Relaxed structures: Fm-3m PbS(111) on R-3m RbYS2(0001)

2 cells of PbS(111) on 2 of RbYS2(0001), with [10-1] along [11-20]; the film is strained by −3.7% and −3.7% in the plane and +4.5% along its normal. The learned potential PET-MAD placed the film on the substrate, for up to three pairs of terminations. DFT then relaxed up to 6 Å on each side of the interface, with the rest of the substrate held and the rest of the film rigid, and the same atoms of each slab alone.

The interface (14 Pb, 6 Rb, 26 S and 6 Y atoms), relaxed in r2SCAN+rVV10:
52
Lattice="-2.0237 3.5052 0 -6.0712 -3.5052 0 0 0 60.48" pbc="T T F"
Rb -4.074 -0.015 6.51
S -6.068 -1.164 8.583
S -2.036 -1.173 8.558
Y -2.012 1.175 10.016
Y -4.071 -2.348 10.059
S -4.036 0.01 11.523
S -0.017 -0.007 11.522
Rb -6.071 -1.168 13.831
Rb -2.024 -1.168 13.831
S -4.047 -2.337 16.163
S -2.024 1.168 16.163
Y -4.047 0 17.64
Y 0 0 17.64
S -6.071 -1.168 19.116
S -2.024 -1.168 19.116
Rb -4.047 -2.337 21.448
Rb -2.024 1.168 21.448
S -4.032 0.011 23.791
S -0.01 -0.004 23.773
Y -6.072 -1.167 25.25
Y -2.015 -1.162 25.266
S -4.074 -2.35 26.706
S -1.988 1.191 26.757
Rb -4.03 0.012 28.881
Pb -0.051 -0.025 29.242
S -6.15 -1.21 30.808
S -1.953 -1.124 31.013
Pb -4.03 -2.323 32.73
Pb -2.013 1.178 32.694
S -4.063 -0.004 34.432
S -6.033 -3.479 34.568
Pb -6.054 -1.154 36.285
Pb -2.006 -1.154 36.285
S -4.03 -2.322 38.079
S -2.006 1.183 38.079
Pb -6.054 -3.491 39.872
Pb -4.03 0.014 39.872
S -6.054 -1.154 41.666
S -2.006 -1.154 41.666
Pb -4.03 -2.322 43.46
Pb -2.006 1.183 43.46
S -6.054 -3.491 45.253
S -4.03 0.014 45.253
Pb -6.054 -1.154 47.047
Pb -2.006 -1.154 47.047
S -4.062 -2.341 48.773
S -1.955 1.21 48.94
Pb -6.044 -3.486 50.637
Pb -4.003 0.033 50.673
S -2.042 -1.172 52.329
S -5.944 -1.093 52.635
Pb -3.841 -2.216 53.939

The strained slab of Fm-3m PbS(111) alone (14 Pb and 14 S atoms), relaxed in r2SCAN+rVV10:
28
Lattice="-2.0237 3.5052 0 -6.0712 -3.5052 0 0 0 38.4" pbc="T T F"
Pb -0.146 -0.08 6.989
S -6.112 -1.188 8.252
S -1.994 -1.146 8.563
Pb -2.028 1.171 10.201
Pb -4.027 -2.321 10.257
S -4.056 -0.001 11.925
S -6.035 -3.48 12.114
Pb -6.046 -1.15 13.816
Pb -1.999 -1.15 13.816
S -4.022 -2.319 15.61
S -1.999 1.186 15.61
Pb -6.046 -3.487 17.403
Pb -4.022 0.018 17.403
S -6.046 -1.15 19.197
S -1.999 -1.15 19.197
Pb -4.022 -2.319 20.991
Pb -1.999 1.186 20.991
S -6.046 -3.487 22.785
S -4.022 0.018 22.785
Pb -6.046 -1.15 24.578
Pb -1.999 -1.15 24.578
S -4.055 -2.337 26.304
S -1.948 1.214 26.471
Pb -6.036 -3.482 28.168
Pb -3.995 0.036 28.204
S -2.035 -1.168 29.86
S -5.937 -1.089 30.166
Pb -3.834 -2.212 31.47
